Relaxed structures from a DFT study of the reaction SiCl2(g) + CH3* → CH2(SiHCl2)* (insertion in a surface bond) at a surface Si atom on otherwise H-covered 4H-SiC(0001)

They can include metastable forms and reference structures, such as a clean host or a free molecule. Learned potentials proposed many of the starting structures, and made any amorphous part.

A slab (C49Cl2H26Si49), relaxed in r2SCAN+rVV10 with the first 36 atoms held:
126
Lattice="10.6518 0 0 -5.3259 9.2247 0 0 0 27.5" pbc="T T F"
H 1.775 0 6
H 7.101 0 6
H -0.888 1.538 6
H 4.438 1.538 6
H 1.775 3.075 6
H 7.101 3.075 6
H -0.888 4.612 6
H 4.438 4.612 6
H -3.551 6.15 6
H 1.775 6.15 6
H -0.888 7.687 6
H 4.438 7.687 6
C 1.775 0 7.08
C 7.101 0 7.08
C -0.888 1.538 7.08
C 4.438 1.538 7.08
C 1.775 3.075 7.08
C 7.101 3.075 7.08
C -0.888 4.612 7.08
C 4.438 4.612 7.08
C -3.551 6.15 7.08
C 1.775 6.15 7.08
C -0.888 7.687 7.08
C 4.438 7.687 7.08
Si 3.551 0 7.707
Si 8.877 0 7.707
Si 0.888 1.538 7.707
Si 6.213 1.538 7.707
Si -1.775 3.075 7.707
Si 3.551 3.075 7.707
Si 0.888 4.612 7.707
Si 6.213 4.612 7.707
Si -1.775 6.15 7.707
Si 3.551 6.15 7.707
Si -4.438 7.687 7.707
Si 0.888 7.687 7.707
C 3.55 0.001 9.589
C 8.877 0 9.588
C 0.888 1.538 9.589
C 6.213 1.538 9.588
C -1.775 3.075 9.589
C 3.55 3.075 9.59
C 0.888 4.612 9.589
C 6.213 4.612 9.589
C -1.775 6.15 9.589
C 3.55 6.149 9.589
C -4.438 7.687 9.588
C 0.887 7.687 9.589
Si 0.001 0.001 10.223
Si 5.326 0 10.221
Si 2.663 1.539 10.225
Si 7.989 1.538 10.221
Si 0.001 3.075 10.225
Si 5.324 3.075 10.224
Si -2.663 4.612 10.221
Si 2.663 4.611 10.226
Si 0.001 6.148 10.223
Si 5.325 6.149 10.222
Si -2.663 7.688 10.221
Si 2.663 7.687 10.221
C 0.001 0.002 12.112
C 5.325 0.001 12.11
C 2.662 1.539 12.118
C 7.989 1.537 12.108
C 0.001 3.075 12.116
C 5.324 3.076 12.114
C -2.663 4.612 12.111
C 2.662 4.611 12.117
C 0.001 6.148 12.114
C 5.325 6.149 12.11
C -2.663 7.688 12.11
C 2.663 7.686 12.11
Si 3.55 0.001 12.737
Si 8.877 0 12.734
Si 0.888 1.54 12.75
Si 6.214 1.539 12.736
Si -1.775 3.074 12.738
Si 6.214 4.613 12.738
Si 3.55 6.149 12.741
Si -1.776 6.15 12.734
Si 0.888 7.688 12.733
Si 6.212 7.687 12.736
Si 3.549 3.075 12.753
Si 0.889 4.61 12.751
C 3.549 0.001 14.628
C 0.888 1.541 14.636
C 6.216 1.539 14.617
C 3.549 3.075 14.641
C 8.876 3.073 14.62
C 0.889 4.61 14.638
C 6.217 4.614 14.621
C 3.549 6.15 14.626
C -1.777 6.151 14.622
C 0.888 7.691 14.62
C 6.211 7.684 14.617
C 3.551 9.222 14.615
Si 7.105 0.005 15.236
Si 4.447 1.538 15.244
Si 9.759 1.533 15.24
Si 7.102 3.075 15.24
Si -0.891 4.61 15.242
Si 4.444 4.614 15.245
Si 1.774 6.153 15.243
Si 7.098 6.152 15.243
Si -0.887 7.687 15.209
Si 4.438 7.688 15.24
Si -3.559 9.219 15.242
Si 1.775 3.074 15.299
H 7.111 0.008 16.725
H 4.48 1.512 16.734
H 9.725 1.516 16.729
H 7.099 3.072 16.731
H -0.928 4.619 16.727
H 4.475 4.635 16.734
H -3.547 6.158 16.734
H 1.768 6.196 16.734
H -0.859 7.695 16.737
H 4.44 7.695 16.731
H -3.566 9.184 16.727
C 1.771 3.072 17.166
H 2.28 2.194 17.568
H 0.754 3.072 17.562
H 2.273 3.955 17.566
Si -0.327 7.993 18.845
Cl -0.647 5.97 19.303
Cl -2.215 8.8 19.286

A slab (C49Cl2H26Si49), relaxed in r2SCAN+rVV10 with the first 36 atoms held:
126
Lattice="10.6518 0 0 -5.3259 9.2247 0 0 0 27.5" pbc="T T F"
H 1.775 0 6
H 7.101 0 6
H -0.888 1.538 6
H 4.438 1.538 6
H 1.775 3.075 6
H 7.101 3.075 6
H -0.888 4.612 6
H 4.438 4.612 6
H -3.551 6.15 6
H 1.775 6.15 6
H -0.888 7.687 6
H 4.438 7.687 6
C 1.775 0 7.08
C 7.101 0 7.08
C -0.888 1.538 7.08
C 4.438 1.538 7.08
C 1.775 3.075 7.08
C 7.101 3.075 7.08
C -0.888 4.612 7.08
C 4.438 4.612 7.08
C -3.551 6.15 7.08
C 1.775 6.15 7.08
C -0.888 7.687 7.08
C 4.438 7.687 7.08
Si 3.551 0 7.707
Si 8.877 0 7.707
Si 0.888 1.538 7.707
Si 6.213 1.538 7.707
Si -1.775 3.075 7.707
Si 3.551 3.075 7.707
Si 0.888 4.612 7.707
Si 6.213 4.612 7.707
Si -1.775 6.15 7.707
Si 3.551 6.15 7.707
Si -4.438 7.687 7.707
Si 0.888 7.687 7.707
C 3.55 0.001 9.589
C 8.877 0 9.588
C 0.888 1.538 9.59
C 6.213 1.538 9.589
C -1.774 3.075 9.588
C 3.55 3.075 9.59
C 0.888 4.612 9.589
C 6.213 4.612 9.588
C 3.55 6.149 9.589
C -1.775 6.15 9.588
C -4.438 7.688 9.588
C 0.887 7.687 9.588
Si 0.001 0.001 10.223
Si 5.325 0 10.221
Si 2.663 1.538 10.226
Si 7.989 1.538 10.221
Si 0.001 3.075 10.225
Si 5.324 3.075 10.223
Si -2.663 4.612 10.221
Si 2.662 4.611 10.225
Si 0 6.148 10.223
Si 5.325 6.15 10.221
Si -2.663 7.688 10.222
Si 2.663 7.687 10.221
C 0.001 0.002 12.112
C 5.325 0.001 12.111
C 2.662 1.539 12.118
C 7.99 1.538 12.11
C 0.001 3.075 12.116
C 5.323 3.075 12.114
C -2.662 4.612 12.11
C 2.662 4.611 12.118
C 0.001 6.148 12.112
C 5.325 6.15 12.11
C -2.663 7.689 12.112
C 2.663 7.686 12.109
Si 3.551 0.001 12.741
Si 0.887 1.539 12.75
Si 6.215 1.538 12.733
Si -1.775 3.075 12.739
Si 3.549 3.075 12.75
Si 6.214 4.613 12.736
Si 3.551 6.15 12.74
Si -1.775 6.151 12.737
Si -4.439 7.687 12.736
Si 0.887 7.686 12.735
Si 3.551 9.224 12.735
Si 0.888 4.611 12.75
C 3.551 0.001 14.633
C 0.887 1.539 14.637
C 6.219 1.537 14.619
C -1.775 3.075 14.625
C 3.548 3.075 14.644
C 0.888 4.611 14.638
C 6.216 4.613 14.617
C 3.55 6.15 14.625
C -1.777 6.153 14.619
C 0.886 7.687 14.614
C 6.212 7.685 14.618
C 3.55 9.222 14.616
Si 4.448 1.537 15.221
Si 9.758 1.533 15.243
Si 7.102 3.078 15.239
Si -0.893 4.618 15.241
Si 4.446 4.618 15.243
Si -3.55 6.151 15.239
Si 1.774 6.156 15.243
Si -0.884 7.684 15.244
Si 4.439 7.688 15.24
Si -3.557 9.218 15.245
Si 1.777 9.219 15.235
Si 1.769 3.074 15.293
H 4.504 1.545 16.744
H 9.727 1.516 16.733
H 7.092 3.079 16.73
H -0.931 4.637 16.731
H 4.481 4.635 16.733
H -3.551 6.151 16.73
H 1.774 6.193 16.733
H -0.874 7.68 16.734
H 4.441 7.693 16.731
H -3.56 9.179 16.733
H 1.775 9.207 16.721
C 1.754 3.068 17.16
H 0.741 3.189 17.547
H 2.135 2.123 17.554
H 2.363 3.874 17.572
Si 4.747 1.93 19.001
Cl 3.566 0.231 19.348
Cl 6.66 1.145 19.31

A slab (C49Cl2H26Si49), relaxed in r2SCAN+rVV10 with the first 36 atoms held:
126
Lattice="10.6518 0 0 -5.3259 9.2247 0 0 0 27.5" pbc="T T F"
H 1.775 0 6
H 7.101 0 6
H -0.888 1.538 6
H 4.438 1.538 6
H 1.775 3.075 6
H 7.101 3.075 6
H -0.888 4.612 6
H 4.438 4.612 6
H -3.551 6.15 6
H 1.775 6.15 6
H -0.888 7.687 6
H 4.438 7.687 6
C 1.775 0 7.08
C 7.101 0 7.08
C -0.888 1.538 7.08
C 4.438 1.538 7.08
C 1.775 3.075 7.08
C 7.101 3.075 7.08
C -0.888 4.612 7.08
C 4.438 4.612 7.08
C -3.551 6.15 7.08
C 1.775 6.15 7.08
C -0.888 7.687 7.08
C 4.438 7.687 7.08
Si 3.551 0 7.707
Si 8.877 0 7.707
Si 0.888 1.538 7.707
Si 6.213 1.538 7.707
Si -1.775 3.075 7.707
Si 3.551 3.075 7.707
Si 0.888 4.612 7.707
Si 6.213 4.612 7.707
Si -1.775 6.15 7.707
Si 3.551 6.15 7.707
Si -4.438 7.687 7.707
Si 0.888 7.687 7.707
C 3.55 0.001 9.589
C 8.877 0 9.588
C 0.888 1.538 9.589
C 6.214 1.538 9.588
C -1.774 3.075 9.589
C 3.55 3.075 9.589
C 0.888 4.612 9.59
C 6.213 4.612 9.588
C -1.775 6.15 9.589
C 3.55 6.149 9.589
C -4.438 7.688 9.588
C 0.887 7.687 9.588
Si 0 0.001 10.223
Si 5.326 0 10.222
Si 2.663 1.538 10.226
Si 7.989 1.538 10.222
Si 0.001 3.075 10.225
Si 5.324 3.075 10.223
Si -2.663 4.612 10.221
Si 2.662 4.611 10.225
Si 0.001 6.149 10.223
Si 5.325 6.15 10.221
Si -2.663 7.688 10.221
Si 2.663 7.687 10.221
C 0 0.002 12.112
C 5.325 0.001 12.111
C 2.662 1.538 12.117
C 7.99 1.538 12.111
C 0.001 3.075 12.118
C 5.324 3.074 12.112
C -2.662 4.612 12.111
C 2.662 4.611 12.118
C 0.001 6.148 12.114
C 5.325 6.149 12.108
C -2.663 7.688 12.111
C 2.663 7.687 12.11
Si 3.551 0.001 12.741
Si 6.214 1.538 12.738
Si -1.775 3.075 12.739
Si 0.889 4.611 12.749
Si 6.213 4.612 12.735
Si 3.551 6.15 12.739
Si -1.776 6.151 12.734
Si 0.887 7.688 12.737
Si 6.212 7.688 12.734
Si 3.551 9.224 12.737
Si 0.889 1.538 12.751
Si 3.549 3.074 12.751
C 0.889 1.538 14.637
C 6.217 1.538 14.62
C -1.775 3.075 14.631
C 3.549 3.074 14.638
C 0.891 4.611 14.643
C 6.214 4.612 14.615
C 3.552 6.15 14.622
C -1.778 6.152 14.622
C 0.886 7.69 14.619
C 6.211 7.687 14.614
C -1.775 9.224 14.627
C 3.549 9.222 14.618
Si 7.102 0 15.241
Si 4.445 1.536 15.243
Si 9.762 1.529 15.245
Si 7.097 3.077 15.243
Si -0.89 4.617 15.216
Si 4.443 4.614 15.242
Si 1.778 6.16 15.243
Si 7.093 6.151 15.234
Si -0.886 7.687 15.243
Si 4.438 7.688 15.239
Si -3.553 9.218 15.242
Si 1.778 3.07 15.296
H 4.48 1.515 16.732
H 9.73 1.508 16.732
H 7.093 3.082 16.734
H 4.474 4.633 16.731
H -0.938 4.655 16.742
H 1.787 6.198 16.729
H 7.082 6.155 16.722
H -0.885 7.675 16.735
H 4.443 7.691 16.73
H -3.555 9.181 16.732
H 1.776 9.224 16.732
C 1.779 3.067 17.161
H 2.361 2.232 17.555
H 0.769 2.973 17.566
H 2.207 3.985 17.565
Si -1.541 5.121 18.839
Cl -1.436 3.085 19.345
Cl 0.386 5.759 19.362
